Relaxed point defects in ZnSb2O6 (P42/mnm)

Each is one defect in a periodic cell, named by the atoms that it adds and removes. Nearby atoms may have rearranged, and its site needn't be the most stable one. Unless it was free, the lattice is the bulk crystal's, which may come from another functional.

Zn in place of one O atom (O59Sb20Zn11, charge +1, atomic moments summing to 0.8 μB), loosely relaxed in r2SCAN:
90
Lattice="-4.6817 0 -9.2949 -4.6817 -9.3635 0 -9.3635 4.6817 0" pbc="T T T"
O -10.842 -6.108 -9.29
Zn -13.829 -4.689 -9.293
Zn -9.42 -4.635 -9.291
O -7.943 -3.24 -9.292
O -6.163 -1.559 -9.293
Zn -5.183 0.034 -9.292
O -7.834 1.409 -9.29
O -13.029 3.847 -7.787
O -10.229 -8.349 -7.672
Sb -11.703 -6.998 -7.721
O -13.127 -5.644 -7.679
O -8.482 -5.564 -7.669
O -14.982 -3.795 -7.726
O -10.315 -3.708 -7.673
Sb -7.056 -2.388 -7.716
Sb -16.424 -2.286 -7.722
Sb -11.703 -2.297 -7.738
O -13.103 -0.892 -7.688
O -8.418 -0.941 -7.684
O -14.994 0.928 -7.682
O -10.264 0.943 -7.697
Sb -11.696 2.291 -7.714
O -12.665 -3.251 -6.289
O -15.455 -1.411 -6.259
O -10.774 -1.374 -6.255
O -6.045 -1.389 -6.313
O -12.676 1.447 -6.253
O -7.922 1.384 -6.264
O -10.787 3.272 -6.263
O -7.945 -7.959 -6.175
O -10.8 -6.066 -6.244
Sb -14.059 -4.671 -6.206
Sb -9.397 -4.656 -6.186
O -7.966 -3.258 -6.22
Sb -14.061 0.005 -6.207
Sb -9.344 0 -6.203
Sb -4.64 0.014 -6.195
Zn -11.693 -7.024 -4.652
O -13.167 -5.581 -4.662
O -5.589 -3.778 -4.661
Zn -11.725 -2.33 -4.68
O -13.175 -0.866 -4.655
O -10.241 0.896 -4.658
Zn -7.028 -7.013 -4.63
O -8.5 -5.558 -4.637
O -14.943 -3.808 -4.643
O -10.272 -3.78 -4.636
Zn -7.01 -2.312 -4.646
O -8.466 -0.874 -4.644
O -3.777 -0.9 -4.646
O -5.561 0.876 -4.641
Zn -11.663 2.367 -4.632
Sb -14.01 -4.667 -3.103
Sb -9.372 -4.671 -3.088
Sb -4.714 -4.658 -3.106
O -12.639 -3.264 -3.116
O -3.278 -3.273 -3.072
O -10.774 -1.408 -3.051
Sb -9.377 0 -3.097
Sb -4.657 -0.003 -3.096
O -7.927 -7.976 -3.02
O -10.787 -6.093 -3.031
O -6.114 -6.064 -3.046
O -7.97 -3.251 -3.021
O -6.084 -1.382 -3.048
O -7.998 1.442 -3.044
O -10.726 3.282 -2.976
O -5.554 -8.354 -1.618
Sb -7.021 -6.998 -1.567
O -8.442 -5.64 -1.61
O -3.798 -5.569 -1.621
O -10.31 -3.793 -1.576
O -5.627 -3.711 -1.622
Sb -2.375 -2.393 -1.573
Sb -11.735 -2.281 -1.583
Sb -7.02 -2.301 -1.569
O -8.419 -0.896 -1.62
O -3.735 -0.947 -1.614
O -10.314 0.921 -1.618
O -5.586 0.935 -1.602
Sb -7.012 2.289 -1.586
O -13.033 -5.521 -1.518
O -10.841 -6.094 -0.001
Zn -11.99 -4.424 -0.018
O -7.889 -3.176 -0.007
O -10.836 -1.374 -0.01
O -6.135 -1.419 -0.007
Zn -9.368 0.013 -0.004
Zn -4.646 -0.024 -0.004
O -7.89 1.449 -0.003

Zn in place of one Sb atom (O60Sb19Zn11, charge -3), loosely relaxed in r2SCAN:
90
Lattice="-4.6817 0 -9.2949 -4.6817 -9.3635 0 -9.3635 4.6817 0" pbc="T T T"
Zn -14.026 -4.714 -9.292
Zn -9.362 -4.68 -9.294
O -7.918 -3.217 -9.271
O -15.499 -1.466 -9.272
Zn -14.049 0.005 -9.294
Zn -4.681 0.001 -9.187
Sb -11.661 -7.066 -7.75
O -10.326 -8.396 -7.746
O -13.068 -5.622 -7.69
O -8.431 -5.607 -7.706
O -14.917 -3.754 -7.69
O -10.31 -3.743 -7.693
Sb -16.393 -2.377 -7.7
Sb -11.707 -2.342 -7.74
Sb -7.015 -2.307 -7.708
O -13.106 -0.944 -7.691
O -8.49 -0.93 -7.7
O -14.978 0.921 -7.704
O -10.337 0.938 -7.699
Sb -11.743 2.379 -7.746
O -13.079 3.712 -7.746
O -7.893 -7.926 -6.262
O -10.797 -6.051 -6.26
O -12.626 -3.282 -6.255
O -7.993 -3.298 -6.263
O -15.417 -1.383 -6.258
O -10.785 -1.402 -6.257
O -6.153 -1.441 -6.265
O -12.61 1.368 -6.256
O -8.009 1.44 -6.263
O -10.72 3.239 -6.257
Sb -14.021 -4.717 -6.202
Sb -9.366 -4.702 -6.217
Sb -14.043 0.019 -6.213
Sb -9.388 0.03 -6.22
Zn -4.678 -0.005 -6.199
Zn -7.064 -7.09 -4.679
O -10.256 -3.797 -4.65
Zn -6.985 -2.272 -4.682
Zn -6.964 2.276 -4.656
O -13.123 -5.585 -4.631
O -8.484 -5.562 -4.643
O -14.883 -3.814 -4.633
O -5.561 -3.799 -4.636
Zn -11.707 -2.344 -4.646
O -13.149 -0.883 -4.647
O -8.528 -0.871 -4.646
O -3.771 -0.922 -4.568
O -10.291 0.898 -4.644
O -5.595 0.913 -4.567
Zn -11.76 2.403 -4.644
Sb -4.681 -0.002 -3.17
O -6.078 -6.098 -3.062
Sb -14.019 -4.705 -3.065
Sb -9.362 -4.676 -3.097
Sb -4.684 -4.692 -3.092
O -7.961 -3.267 -3.062
Sb -9.393 0.021 -3.09
O -7.93 -7.949 -3.022
O -10.784 -6.054 -3.021
O -12.617 -3.281 -3.026
O -3.263 -3.313 -3.006
O -10.786 -1.405 -3.03
O -6.118 -1.419 -3.02
O -8.003 1.427 -3.021
O -10.731 3.246 -3.006
O -5.589 -8.427 -1.606
Sb -7.01 -7.026 -1.573
O -8.409 -5.593 -1.633
O -3.753 -5.629 -1.607
O -5.623 -3.755 -1.616
O -10.27 -3.728 -1.61
Sb -7.036 -2.341 -1.575
O -8.463 -0.945 -1.621
O -3.768 -0.935 -1.612
O -10.332 0.917 -1.596
O -5.612 0.917 -1.63
Sb -7.003 2.322 -1.563
O -8.402 3.747 -1.588
Sb -11.697 -2.345 -1.54
Sb -2.366 -2.326 -1.543
O -10.767 -6.175 -0.027
O -6.162 -6.096 -0.039
O -12.565 -3.234 -0.01
O -7.909 -3.227 -0.012
O -6.153 -1.46 -0.011
O -1.471 -1.455 -0.013
Zn -4.696 0.021 -0.026
O -7.875 1.41 -0.031
O -3.263 1.493 -0.035

Zn in place of one Sb atom (O60Sb19Zn11, charge -2, atomic moments summing to 0.9 μB), relaxed in r2SCAN:
90
Lattice="-4.6817 0 -9.2949 -4.6817 -9.3635 0 -9.3635 4.6817 0" pbc="T T T"
Zn -14.027 -4.707 -9.291
Zn -9.359 -4.678 -9.293
O -7.911 -3.216 -9.276
O -15.501 -1.468 -9.275
Zn -14.051 -0.001 -9.294
Zn -4.68 0 -9.212
O -10.306 -8.416 -7.717
Sb -11.664 -7.064 -7.741
O -13.078 -5.633 -7.684
O -8.436 -5.611 -7.706
O -14.925 -3.756 -7.692
O -10.316 -3.753 -7.691
Sb -16.397 -2.376 -7.701
Sb -11.706 -2.343 -7.739
Sb -7.011 -2.31 -7.706
O -13.097 -0.933 -7.69
O -8.484 -0.93 -7.701
O -14.972 0.926 -7.705
O -10.328 0.948 -7.692
Sb -11.742 2.378 -7.736
O -13.097 3.733 -7.717
O -7.898 -7.928 -6.259
O -10.788 -6.07 -6.251
O -12.629 -3.281 -6.255
O -7.989 -3.298 -6.266
O -15.42 -1.386 -6.262
O -10.782 -1.403 -6.257
O -6.149 -1.436 -6.262
O -7.985 1.424 -6.253
Sb -14.026 -4.707 -6.206
Sb -9.363 -4.699 -6.216
Sb -14.046 0.015 -6.214
Sb -9.383 0.022 -6.218
Zn -4.682 -0.001 -6.199
O -12.62 1.386 -6.248
O -10.741 3.252 -6.246
Zn -7.061 -7.081 -4.681
O -10.258 -3.802 -4.65
Zn -6.987 -2.282 -4.685
Zn -6.974 2.292 -4.657
O -13.133 -5.583 -4.633
O -8.484 -5.567 -4.641
O -14.892 -3.809 -4.636
O -5.563 -3.798 -4.638
Zn -11.706 -2.344 -4.646
O -13.148 -0.88 -4.648
O -8.518 -0.875 -4.648
O -3.799 -0.897 -4.611
O -10.281 0.899 -4.645
O -5.567 0.891 -4.609
Zn -11.753 2.388 -4.648
O -6.081 -6.103 -3.055
Sb -14.028 -4.695 -3.073
Sb -9.359 -4.676 -3.099
Sb -4.685 -4.692 -3.095
O -7.956 -3.266 -3.058
Sb -9.384 0.012 -3.095
Sb -4.681 -0.003 -3.129
O -7.936 -7.96 -3.025
O -10.777 -6.081 -3.034
O -12.623 -3.281 -3.026
O -3.273 -3.284 -3.024
O -10.781 -1.407 -3.029
O -6.109 -1.409 -3.027
O -7.97 1.414 -3.038
O -10.763 3.265 -3.027
O -5.595 -8.434 -1.599
Sb -7.012 -7.027 -1.569
O -8.418 -5.605 -1.628
O -3.745 -5.617 -1.612
O -5.619 -3.754 -1.618
O -10.28 -3.743 -1.614
Sb -7.032 -2.342 -1.573
O -8.451 -0.937 -1.621
O -3.764 -0.937 -1.615
O -10.313 0.931 -1.609
O -5.613 0.927 -1.625
Sb -7.013 2.33 -1.558
O -8.423 3.739 -1.592
Sb -11.698 -2.345 -1.542
Sb -2.357 -2.332 -1.545
O -10.792 -6.157 -0.018
O -6.15 -6.116 -0.026
O -12.571 -3.237 -0.011
O -7.909 -3.227 -0.011
O -6.149 -1.459 -0.011
O -1.468 -1.45 -0.013
Zn -4.696 0.017 -0.014
O -7.888 1.429 -0.02
O -3.245 1.474 -0.023

Sb in place of one O atom (O59Sb21Zn10, charge +1), loosely relaxed in r2SCAN:
90
Lattice="-4.6817 0 -9.2949 -4.6817 -9.3635 0 -9.3635 4.6817 0" pbc="T T T"
O -12.681 -3.211 -9.284
Zn -9.364 -0.007 -9.274
O -13.122 3.595 -7.918
O -10.331 -8.495 -7.832
Sb -11.658 -7.097 -7.777
Sb -16.48 -2.428 -7.784
Sb -7.085 -2.343 -7.765
Sb -11.679 2.287 -7.818
O -13.024 -5.686 -7.729
O -8.489 -5.472 -7.704
O -14.897 -3.858 -7.713
O -10.444 -3.714 -7.701
Sb -11.798 -2.29 -7.738
O -8.465 -0.941 -7.69
O -13.111 -0.838 -7.695
O -10.275 0.918 -7.689
O -15 1.004 -7.746
Sb -4.64 -0.188 -6.382
O -10.709 -6.168 -6.273
Sb -14 -4.815 -6.294
Sb -9.454 -4.61 -6.281
O -8.016 -3.246 -6.255
O -10.799 -1.385 -6.273
O -6.137 -1.439 -6.272
Sb -14.062 0.162 -6.254
O -7.911 1.354 -6.262
O -12.637 1.478 -6.271
O -10.788 3.227 -6.309
O -12.747 -3.217 -6.207
O -15.341 -1.283 -6.238
Sb -9.365 0 -6.203
Sb -8.052 -7.507 -4.882
O -13.127 -5.63 -4.695
O -15.002 -4.022 -4.691
O -10.28 -3.806 -4.666
Zn -7.109 -2.368 -4.65
Zn -11.592 -2.29 -4.676
Zn -14.527 -2.211 -4.728
O -10.257 0.896 -4.659
Zn -7.007 2.292 -4.665
Zn -11.7 2.361 -4.651
O -8.578 -5.562 -4.648
O -5.547 -3.681 -4.632
O -8.522 -0.905 -4.648
O -13.163 -0.801 -4.634
O -3.839 -0.98 -4.478
O -5.371 1.092 -4.424
O -12.731 -3.245 -3.167
O -6.064 -6.065 -3.1
Sb -14.003 -4.796 -3.106
Sb -9.439 -4.649 -3.056
Sb -4.708 -4.548 -3.058
O -10.809 -1.392 -3.065
Sb -9.39 0.007 -3.097
O -7.94 1.36 -3.068
O -10.802 -6.074 -3.031
O -8.005 -3.298 -3.044
O -3.253 -3.263 -3.026
O -6.222 -1.431 -3.028
Sb -4.768 -0.154 -2.988
O -10.754 3.225 -3.033
O -8 -8.023 -2.917
O -5.628 -8.451 -1.724
O -8.416 -5.617 -1.658
O -3.794 -5.572 -1.655
Sb -6.973 -6.996 -1.566
O -10.361 -3.73 -1.628
O -5.68 -3.716 -1.587
Sb -11.778 -2.319 -1.618
O -8.517 -0.962 -1.622
O -10.305 0.926 -1.612
O -5.625 0.877 -1.57
Sb -7.014 2.28 -1.581
O -8.421 3.682 -1.635
Sb -2.335 -2.354 -1.548
Sb -7.122 -2.348 -1.532
O -3.786 -1.003 -1.544
O -12.678 -3.249 -0.193
O -10.772 -6.203 -0.059
Zn -14.084 -4.678 -0.106
O -7.873 1.358 -0.052
O -3.215 1.455 -0.058
O -6.11 -6.136 -0.03
Zn -9.372 -4.726 -0.028
Zn -4.704 -4.667 -0.008
O -3.255 -3.236 -0.017
O -10.898 -1.486 -0.021
O -6.208 -1.449 -0.007
O -1.502 -1.445 -0.015
Zn -9.436 -0.047 -0.017

Sb in place of one O atom (O59Sb21Zn10, charge +3), loosely relaxed in r2SCAN:
90
Lattice="-4.6817 0 -9.2949 -4.6817 -9.3635 0 -9.3635 4.6817 0" pbc="T T T"
O -10.836 -6.062 -9.283
Zn -13.83 -4.606 -9.252
Zn -9.411 -4.602 -9.266
Zn -6.183 0.144 -9.275
O -7.765 1.402 -9.28
O -12.993 3.791 -7.76
O -10.212 -8.327 -7.682
Sb -11.673 -6.913 -7.677
O -13.134 -5.638 -7.684
O -15.029 -3.851 -7.717
O -10.334 -3.687 -7.659
Sb -7.019 -2.452 -7.715
Sb -11.698 -2.285 -7.746
O -13.111 -0.905 -7.705
O -8.306 -0.919 -7.733
O -15.001 0.838 -7.697
O -10.184 0.942 -7.735
Sb -11.65 2.203 -7.676
O -8.493 -5.456 -7.619
Sb -16.483 -2.227 -7.64
O -12.691 -3.239 -6.306
O -10.737 -1.351 -6.291
O -5.987 -1.421 -6.338
O -7.878 1.402 -6.271
O -10.766 3.228 -6.256
O -10.782 -6.023 -6.202
Sb -14.077 -4.671 -6.201
Sb -9.401 -4.585 -6.152
O -7.963 -3.204 -6.192
O -15.446 -1.429 -6.2
Sb -14.049 -0.03 -6.2
Sb -9.273 -0.013 -6.234
Sb -4.681 0.034 -6.15
O -12.661 1.403 -6.247
O -7.995 -7.975 -6.088
O -5.564 -3.776 -4.668
Zn -11.763 -2.355 -4.742
O -8.379 -0.863 -4.683
O -10.173 0.905 -4.7
Zn -11.672 -6.99 -4.647
Zn -7.07 -7.018 -4.602
O -13.155 -5.544 -4.646
O -8.504 -5.519 -4.615
O -14.959 -3.803 -4.63
O -10.299 -3.759 -4.601
Zn -6.954 -2.303 -4.64
O -13.165 -0.879 -4.638
O -3.76 -0.915 -4.644
O -5.573 0.857 -4.585
Zn -11.638 2.346 -4.629
O -10.694 -1.391 -3.224
Sb -9.301 0.01 -3.159
O -6.112 -6.034 -3.052
Sb -14.05 -4.663 -3.098
Sb -9.376 -4.653 -3.072
Sb -4.705 -4.644 -3.109
O -3.263 -3.286 -3.078
Sb -4.6 -0.027 -3.081
O -7.945 1.427 -3.081
O -7.927 -7.941 -2.987
O -10.759 -6.094 -3.006
O -12.634 -3.253 -3.044
O -7.978 -3.249 -3.008
O -6.024 -1.405 -3.026
O -10.706 3.247 -2.977
Sb -11.61 -2.145 -1.747
O -8.393 -0.897 -1.657
O -10.295 0.843 -1.659
O -5.569 -8.343 -1.598
Sb -7.019 -6.909 -1.576
O -8.478 -5.6 -1.559
O -3.758 -5.596 -1.628
O -10.395 -3.761 -1.567
O -5.612 -3.731 -1.615
Sb -2.331 -2.457 -1.58
Sb -6.999 -2.308 -1.575
O -3.632 -0.935 -1.585
O -5.525 0.917 -1.576
Sb -6.965 2.205 -1.619
O -8.358 3.708 -1.581
O -10.859 -1.442 -0.129
O -10.949 -5.989 -0.004
Sb -12.333 -4.467 -0.014
O -3.239 -3.259 -0.006
O -7.892 -3.148 -0.017
O -1.344 -1.682 -0.001
O -6.124 -1.431 -0.018
Zn -4.663 -0.091 -0.012
Zn -9.335 -0.023 -0.034
O -7.814 1.413 0

Sb in place of one O atom (O59Sb21Zn10, charge +5), loosely relaxed in r2SCAN:
90
Lattice="-4.6817 0 -9.2949 -4.6817 -9.3635 0 -9.3635 4.6817 0" pbc="T T T"
O -6.249 -1.447 -9.267
Zn -4.73 0.003 -9.273
O -12.628 1.476 -9.273
Sb -16.292 -2.258 -7.893
Sb -11.723 -7.064 -7.768
O -13.181 -5.706 -7.76
Sb -7.192 -2.39 -7.783
Sb -11.762 -2.333 -7.786
Sb -11.738 2.392 -7.759
O -8.475 -5.748 -7.667
O -10.356 -3.759 -7.719
O -13.216 -0.961 -7.671
O -8.536 -0.945 -7.697
O -15.123 0.901 -7.728
O -10.334 0.998 -7.727
O -10.204 -8.375 -7.617
O -15.104 -3.794 -7.639
O -13.097 3.878 -7.628
O -12.682 -3.391 -6.353
O -10.857 -6.1 -6.281
Sb -14.06 -4.834 -6.273
Sb -9.453 -4.748 -6.277
O -8.1 -3.318 -6.265
O -6.261 -1.505 -6.266
O -10.859 -1.333 -6.317
Sb -14.098 0.116 -6.265
Sb -9.416 0.097 -6.271
O -7.928 1.367 -6.265
O -12.727 1.499 -6.301
O -15.468 -1.414 -6.237
Sb -4.9 -0.188 -6.186
O -10.836 3.26 -6.225
Sb -7.23 -7.205 -4.769
Zn -11.724 -7.011 -4.655
O -13.233 -5.616 -4.651
O -8.513 -5.62 -4.662
O -10.345 -4.003 -4.657
O -5.675 -3.789 -4.687
O -14.826 -3.724 -4.661
Zn -13.032 -2.552 -4.694
Zn -7.138 -2.405 -4.655
Zn -10.328 -2.154 -4.665
O -8.673 -0.956 -4.668
O -3.837 -0.873 -4.666
O -13.177 -0.715 -4.685
O -10.267 0.942 -4.671
O -5.561 0.906 -4.67
Zn -11.79 2.282 -4.644
O -6.2 -6.203 -3.238
Sb -4.78 -4.609 -3.12
O -8.105 -3.273 -3.079
O -6.189 -1.45 -3.083
Sb -4.791 -0.068 -3.075
Sb -9.409 0.121 -3.065
O -7.953 1.418 -3.068
O -10.884 3.288 -3.068
O -7.99 -8.009 -3.049
O -10.807 -6.128 -3.033
Sb -14.082 -4.823 -3.03
Sb -9.418 -4.756 -3.039
O -12.66 -3.404 -3.04
O -3.363 -3.251 -3.03
O -10.856 -1.302 -3.035
O -3.912 -5.696 -1.712
O -5.801 -3.829 -1.658
O -5.623 -8.445 -1.631
O -8.428 -5.661 -1.613
O -10.353 -3.734 -1.641
Sb -11.774 -2.339 -1.626
Sb -7.149 -2.343 -1.583
Sb -2.419 -2.323 -1.554
O -8.49 -0.892 -1.646
O -3.824 -0.936 -1.619
O -5.643 0.927 -1.616
O -10.332 1.018 -1.603
O -8.495 3.678 -1.556
Sb -7.026 -7.062 -1.547
Sb -7.047 2.317 -1.544
Zn -4.774 -4.687 -0.057
O -3.336 -3.272 -0.05
O -10.837 -1.388 -0.121
O -6.141 -6.172 -0.016
O -10.87 -6.096 -0.017
Zn -9.413 -4.677 -0.03
O -12.599 -3.209 -0.027
O -8.018 -3.214 -0.012
O -6.217 -1.47 -0.048
Zn -9.367 0.043 -0.025
Zn -4.747 -0.016 -0.017
O -3.197 1.375 -0.013

Sb in place of one O atom (O59Sb21Zn10, charge +2, atomic moments summing to 0.8 μB), loosely relaxed in r2SCAN:
90
Lattice="-4.6817 0 -9.2949 -4.6817 -9.3635 0 -9.3635 4.6817 0" pbc="T T T"
O -6.161 -1.489 -9.288
Zn -9.397 -0.015 -9.293
Sb -16.57 -2.527 -7.859
Sb -11.665 -7.08 -7.769
O -13.012 -5.659 -7.758
Sb -11.81 -2.304 -7.761
Sb -11.721 2.329 -7.797
O -13.046 3.78 -7.76
O -10.305 -8.469 -7.742
O -8.47 -5.476 -7.717
O -14.917 -3.884 -7.703
O -10.464 -3.736 -7.709
Sb -7.108 -2.344 -7.747
O -13.17 -0.88 -7.669
O -8.441 -0.891 -7.694
O -15.121 0.883 -7.708
O -10.341 0.913 -7.708
O -10.728 -6.153 -6.267
Sb -14.011 -4.86 -6.307
Sb -9.451 -4.637 -6.295
O -8.081 -3.203 -6.251
O -6.101 -1.471 -6.275
O -10.787 -1.373 -6.331
O -7.964 1.416 -6.272
O -12.722 1.506 -6.296
O -10.755 3.171 -6.275
O -12.712 -3.261 -6.21
Sb -4.716 -0.083 -6.202
Sb -9.374 0.047 -6.228
Sb -14.1 0.139 -6.228
O -15.24 -1.447 -5.987
Sb -7.378 -7.164 -4.816
Zn -13.814 -2.376 -4.754
O -13.148 -5.62 -4.683
O -8.484 -5.476 -4.658
O -14.975 -3.946 -4.671
O -10.308 -3.888 -4.666
Zn -11.244 -2.219 -4.688
O -8.55 -0.876 -4.654
O -10.303 0.875 -4.662
Zn -11.741 2.303 -4.657
Zn -6.999 2.299 -4.665
O -5.64 -3.728 -4.638
Zn -7.126 -2.32 -4.648
O -3.791 -0.928 -4.56
O -13.047 -0.643 -4.621
O -5.636 0.814 -4.574
O -6.133 -6.21 -3.218
O -12.75 -3.249 -3.196
Sb -14.035 -4.831 -3.082
Sb -9.424 -4.679 -3.056
Sb -4.757 -4.552 -3.083
Sb -4.763 -0.095 -3.057
Sb -9.39 0.052 -3.088
O -8.002 1.437 -3.058
O -8.062 -7.936 -2.986
O -10.744 -6.15 -3.048
O -8.073 -3.239 -3.047
O -3.36 -3.198 -3.008
O -6.14 -1.49 -3.021
O -10.78 -1.388 -3.034
O -10.76 3.184 -3.045
O -5.678 -8.506 -1.706
O -3.851 -5.603 -1.702
O -10.418 -3.775 -1.655
Sb -11.801 -2.333 -1.65
O -8.385 -5.592 -1.643
O -5.781 -3.816 -1.606
Sb -7.13 -2.335 -1.553
O -8.478 -0.893 -1.62
O -3.745 -0.906 -1.59
O -10.379 0.903 -1.608
O -5.672 0.857 -1.601
Sb -7.023 2.287 -1.568
O -8.396 3.721 -1.618
Sb -7.012 -7.045 -1.547
Sb -2.376 -2.339 -1.543
O -12.749 -3.262 -0.239
O -10.782 -6.199 -0.049
O -6.092 -6.183 -0.041
Zn -9.386 -4.704 -0.039
Zn -4.729 -4.663 -0.021
O -8.036 -3.18 -0.008
O -3.318 -3.193 -0.017
O -10.932 -1.539 -0.044
O -6.202 -1.47 -0.016
Zn -9.474 -0.058 -0.009
Zn -0.058 -0.054 -0.038
O -7.958 1.439 -0.026
O -3.23 1.436 -0.027

Sb in place of one O atom (O59Sb21Zn10, charge +4, atomic moments summing to 0.8 μB), loosely relaxed in r2SCAN:
90
Lattice="-4.6817 0 -9.2949 -4.6817 -9.3635 0 -9.3635 4.6817 0" pbc="T T T"
O -6.246 -1.443 -9.268
O -12.648 1.453 -9.277
Sb -11.707 -7.067 -7.763
O -13.146 -5.723 -7.761
Sb -16.459 -2.415 -7.831
Sb -7.189 -2.383 -7.776
Sb -11.773 -2.319 -7.78
Sb -11.752 2.371 -7.76
O -8.495 -5.607 -7.728
O -14.996 -3.828 -7.686
O -10.373 -3.723 -7.716
O -13.197 -0.937 -7.669
O -8.529 -0.935 -7.697
O -15.118 0.928 -7.718
O -10.331 0.994 -7.726
O -10.203 -8.384 -7.628
O -13.103 3.859 -7.636
O -10.833 -6.106 -6.277
Sb -14.054 -4.834 -6.296
Sb -9.448 -4.726 -6.294
O -12.666 -3.385 -6.342
O -6.255 -1.479 -6.264
O -10.849 -1.322 -6.311
Sb -14.121 0.1 -6.255
Sb -9.41 0.101 -6.266
O -7.919 1.36 -6.262
O -12.735 1.484 -6.297
O -8.107 -3.275 -6.247
O -15.438 -1.393 -6.197
Sb -4.878 -0.173 -6.188
O -10.833 3.246 -6.236
Sb -7.204 -7.17 -4.79
Zn -11.716 -7.008 -4.657
O -13.231 -5.635 -4.67
O -8.507 -5.585 -4.661
O -10.348 -3.994 -4.663
O -5.657 -3.758 -4.668
O -14.805 -3.737 -4.662
Zn -13.028 -2.541 -4.693
Zn -10.313 -2.151 -4.67
O -8.664 -0.949 -4.66
O -3.843 -0.883 -4.662
O -13.169 -0.705 -4.672
O -10.265 0.941 -4.664
O -5.562 0.904 -4.671
Zn -11.789 2.284 -4.653
Zn -7.118 -2.385 -4.644
O -6.197 -6.195 -3.225
Sb -14.074 -4.824 -3.053
Sb -4.772 -4.6 -3.113
O -12.657 -3.404 -3.053
O -8.095 -3.265 -3.077
O -6.192 -1.422 -3.07
Sb -4.781 -0.052 -3.077
Sb -9.412 0.116 -3.057
O -7.949 1.4 -3.068
O -10.873 3.276 -3.074
O -8.001 -7.99 -3.025
O -10.807 -6.133 -3.028
Sb -9.417 -4.75 -3.044
O -3.357 -3.241 -3.029
O -10.846 -1.315 -3.032
O -5.644 -8.465 -1.656
O -3.899 -5.678 -1.718
O -5.789 -3.808 -1.655
O -8.424 -5.656 -1.616
O -10.345 -3.74 -1.648
Sb -11.776 -2.345 -1.618
Sb -7.146 -2.333 -1.579
Sb -2.414 -2.317 -1.557
O -8.514 -0.902 -1.628
O -3.821 -0.933 -1.622
O -5.645 0.925 -1.612
O -10.348 0.998 -1.592
O -8.51 3.648 -1.582
Sb -7.028 -7.066 -1.537
Sb -7.056 2.305 -1.541
Zn -4.766 -4.674 -0.053
O -12.665 -3.268 -0.135
O -3.34 -3.24 -0.053
O -6.135 -6.175 -0.021
O -10.877 -6.115 -0.018
Zn -9.403 -4.68 -0.033
O -8.003 -3.211 -0.018
O -10.907 -1.473 -0.04
O -6.221 -1.452 -0.044
Zn -9.436 -0.016 0.001
Zn -4.743 -0.015 -0.016
Zn -0.061 -0.02 -0.001
O -3.193 1.37 -0.004

Sb in place of one Zn atom (O60Sb21Zn9, charge +3), loosely relaxed in r2SCAN:
90
Lattice="-4.6817 0 -9.2949 -4.6817 -9.3635 0 -9.3635 4.6817 0" pbc="T T T"
Zn -9.332 -0.066 -9.284
O -10.265 -8.47 -7.765
Sb -11.635 2.283 -7.753
O -13.133 3.784 -7.768
Sb -11.763 -6.973 -7.748
O -13.16 -5.601 -7.711
O -8.435 -5.613 -7.7
O -10.292 -3.758 -7.69
O -15.024 -3.729 -7.708
Sb -7.025 -2.383 -7.688
Sb -16.38 -2.299 -7.698
Sb -11.699 -2.339 -7.744
O -8.377 -0.951 -7.685
O -13.115 -0.928 -7.689
O -14.974 0.928 -7.697
O -10.232 0.919 -7.692
O -7.984 -7.96 -6.269
O -10.753 -6.142 -6.286
O -12.652 -3.269 -6.276
O -10.755 -1.405 -6.273
O -6.049 -1.406 -6.261
O -7.892 1.372 -6.28
O -12.649 1.451 -6.293
O -10.816 3.312 -6.293
Sb -14.071 -4.651 -6.24
Sb -9.379 -4.689 -6.207
O -7.955 -3.292 -6.229
O -15.459 -1.394 -6.232
Sb -14.031 0.004 -6.206
Sb -9.326 -0.028 -6.202
Sb -4.674 -0.004 -6.132
Zn -11.701 -7.023 -4.65
O -13.172 -5.568 -4.691
O -14.96 -3.789 -4.665
O -10.283 -3.806 -4.662
O -5.563 -3.799 -4.652
Zn -11.707 -2.329 -4.68
O -13.157 -0.885 -4.651
O -10.203 0.896 -4.663
Zn -11.669 2.312 -4.675
Zn -7.048 -6.997 -4.629
O -8.516 -5.581 -4.639
Zn -7.014 -2.355 -4.621
O -8.437 -0.878 -4.64
O -3.758 -0.896 -4.637
O -5.549 0.885 -4.612
Sb -14.046 -4.682 -3.168
Sb -9.394 -4.657 -3.101
Sb -4.688 -4.688 -3.098
O -3.26 -3.29 -3.071
O -10.765 -1.391 -3.074
Sb -9.341 0.005 -3.095
Sb -4.648 -0.033 -3.064
O -7.904 -7.995 -3.011
O -10.827 -6.056 -3.022
O -6.071 -6.135 -3.01
O -12.672 -3.279 -3.04
O -7.964 -3.28 -3.029
O -6.067 -1.414 -3.026
O -7.967 1.457 -3.016
O -10.734 3.273 -3.034
O -8.487 -5.603 -1.611
O -3.745 -5.613 -1.606
O -5.604 -3.756 -1.614
O -10.342 -3.734 -1.618
Sb -2.339 -2.386 -1.605
Sb -11.695 -2.302 -1.615
Sb -7.02 -2.345 -1.559
O -3.694 -0.954 -1.596
O -8.427 -0.927 -1.612
O -10.285 0.929 -1.602
O -5.559 0.917 -1.592
Sb -6.957 2.289 -1.554
O -5.589 -8.468 -1.534
Sb -7.085 -6.968 -1.549
O -8.454 3.785 -1.536
O -6.133 -6.152 -0.002
O -10.831 -6.117 -0.006
Sb -14.042 -4.683 -0.005
Zn -4.685 -4.654 -0.006
Zn -9.387 -4.619 -0.019
O -12.654 -3.265 -0.007
O -7.908 -3.22 -0.003
O -3.164 -3.193 0
O -10.874 -1.491 -0.008
O -6.129 -1.464 -0.005
O -1.384 -1.42 -0.001
Zn -9.354 -0.032 -0.002
O -3.207 1.433 -0.002
O -7.904 1.466 -0.006
